Relaxed point defects in Sc2V2C3 (C2/m)

Each is one defect in a periodic cell, named by the atoms that it adds and removes. Nearby atoms may have rearranged, and its site needn't be the most stable one. Unless it was free, the lattice is the bulk crystal's, which may come from another functional.

One C vacancy (C26Sc18V18), relaxed in r2SCAN:
62
Lattice="0 -9.4654 0 -6.7116 4.7327 5.5284 -9.3857 0 -4.4389" pbc="T T T"
C -7.094 -7.907 -3.229
C -7.076 -4.733 -3.224
C -7.094 -1.558 -3.229
V -8.221 -6.324 -2.817
V -8.221 -3.141 -2.817
V -8.181 0 -2.709
V -6.539 -4.733 -1.257
V -6.512 -7.856 -1.25
V -6.512 -1.609 -1.25
V -11.901 -6.302 -0.898
V -11.901 -3.163 -0.898
V -11.897 0 -0.888
C -7.667 0 -0.853
C -7.683 -6.304 -0.841
C -7.683 -3.162 -0.841
Sc -3.944 -6.311 -0.541
C -13.068 -4.733 -0.481
Sc -3.944 -3.155 -0.541
C -13.057 -1.579 -0.482
Sc -3.933 0 -0.533
C -13.057 1.579 -0.482
Sc -9.325 -4.733 -0.174
Sc -9.323 -1.579 -0.177
Sc -9.323 1.579 -0.177
C 0 -6.346 0
C 0 -3.119 0
Sc -14.659 -3.142 0.165
Sc -14.682 0 0.196
Sc -14.659 3.142 0.165
C -5.362 -4.733 0.358
C -5.364 -1.58 0.368
C -5.364 1.58 0.368
C -10.734 -3.153 0.722
C -10.735 0 0.731
C -10.734 3.153 0.722
Sc -1.438 -7.875 0.925
Sc -1.416 -4.733 0.894
Sc -1.438 -1.59 0.925
Sc -6.775 -6.311 1.266
Sc -6.775 -3.154 1.266
Sc -6.772 0 1.264
C -3.04 -6.312 1.571
Sc -12.165 -4.733 1.623
C -3.04 -3.154 1.571
Sc -12.153 -1.578 1.631
C -3.03 0 1.57
Sc -12.153 1.578 1.631
C -8.43 -4.733 1.943
C -8.414 -1.571 1.931
C -8.414 1.571 1.931
V -4.2 -4.733 1.977
V -4.197 -1.569 1.987
V -4.197 1.569 1.987
V -9.585 -3.124 2.339
V -9.559 0 2.347
V -9.585 3.124 2.339
V -7.917 -4.733 3.798
V -7.876 -1.592 3.906
V -7.876 1.592 3.906
C -9.004 -3.174 4.318
C -9.022 0 4.314
C -9.004 3.174 4.318
